Relaxed structures: Fm-3m CaF2(111) on R-3m KLuS2(0001)

2 cells of CaF2(111) on 2 of KLuS2(0001), with [10-1] along [11-20]; the film is strained by +2.4% and +2.4% in the plane and −2.3% along its normal. The learned potential PET-MAD placed the film on the substrate, for up to three pairs of terminations. DFT then relaxed up to 6 Å on each side of the interface, with the rest of the substrate held and the rest of the film rigid, and the same atoms of each slab alone.

The interface (12 Ca, 24 F, 6 K, 6 Lu and 12 S atoms), relaxed in r2SCAN+rVV10:
60
Lattice="-1.9641 3.4019 0 -5.8923 -3.4019 0 0 0 53.76" pbc="T T F"
K -3.948 -0.014 6.985
S -5.898 -1.136 8.874
S -1.962 -1.132 8.856
Lu -3.949 -2.278 10.336
Lu -1.952 1.14 10.312
S -3.921 0.005 11.788
S -0.009 -0.005 11.792
K -5.892 -1.134 13.918
K -1.964 -1.134 13.918
S -3.928 -2.268 16.093
S -1.964 1.134 16.093
Lu -3.928 0 17.544
Lu 0 0 17.544
S -5.892 -1.134 18.995
S -1.964 -1.134 18.995
K -3.928 -2.268 21.17
K -1.964 1.134 21.17
S -1.967 3.399 23.343
S -3.929 -0.002 23.365
Lu -5.917 -1.15 24.802
Lu -3.909 2.277 24.811
S -5.919 1.116 26.233
S -1.946 1.142 26.277
K -3.951 -0.017 28.055
F -3.955 2.245 29.82
F -5.761 -1.066 29.972
Ca -1.859 1.186 30.534
Ca -5.856 1.147 30.694
F -7.83 0.007 31.334
F -3.824 0.052 31.376
F -5.838 1.157 32.941
F -1.882 1.173 32.888
Ca -7.803 0.022 33.66
Ca -3.848 0.038 33.666
F -5.826 -1.104 34.404
F -3.86 2.299 34.4
F -7.79 0.03 35.978
F -3.861 0.03 35.978
Ca -5.824 -1.104 36.72
Ca -3.86 2.298 36.72
F -5.824 1.163 37.461
F -1.896 1.163 37.461
F -5.825 -1.104 39.039
F -3.861 2.298 39.039
Ca -5.824 1.164 39.781
Ca -1.896 1.164 39.781
F -7.788 0.029 40.522
F -3.86 0.029 40.522
F -5.825 1.162 42.103
F -1.897 1.162 42.103
Ca -7.786 0.031 42.848
Ca -3.858 0.031 42.848
F -5.824 -1.107 43.595
F -3.86 2.295 43.595
F -7.791 0.024 45.144
F -3.863 0.024 45.144
Ca -5.824 -1.109 45.9
Ca -3.86 2.293 45.9
F -5.827 1.157 46.665
F -1.899 1.157 46.665

The strained slab of Fm-3m CaF2(111) alone (12 Ca and 24 F atoms), relaxed in r2SCAN+rVV10:
36
Lattice="-1.9641 3.4019 0 -5.8923 -3.4019 0 0 0 30.24" pbc="T T F"
F -5.83 -1.11 6.73
F -3.866 2.291 6.731
Ca -5.83 1.157 7.479
Ca -1.902 1.158 7.479
F -7.794 0.023 8.23
F -3.866 0.023 8.23
F -5.831 1.157 9.778
F -1.903 1.157 9.778
Ca -7.796 0.023 10.529
Ca -3.868 0.023 10.529
F -5.832 -1.111 11.272
F -3.868 2.291 11.272
F -7.798 0.023 12.849
F -3.869 0.023 12.849
Ca -5.832 -1.111 13.59
Ca -3.868 2.291 13.59
F -5.832 1.156 14.331
F -1.904 1.156 14.331
F -5.834 -1.111 15.91
F -3.869 2.291 15.91
Ca -5.832 1.157 16.652
Ca -1.904 1.157 16.652
F -7.796 0.022 17.393
F -3.868 0.022 17.393
F -5.833 1.155 18.974
F -1.905 1.155 18.974
Ca -7.794 0.024 19.719
Ca -3.866 0.024 19.719
F -5.832 -1.115 20.466
F -3.868 2.287 20.466
F -7.799 0.017 22.015
F -3.871 0.017 22.015
Ca -5.832 -1.117 22.771
Ca -3.868 2.285 22.771
F -5.835 1.15 23.536
F -1.907 1.15 23.536
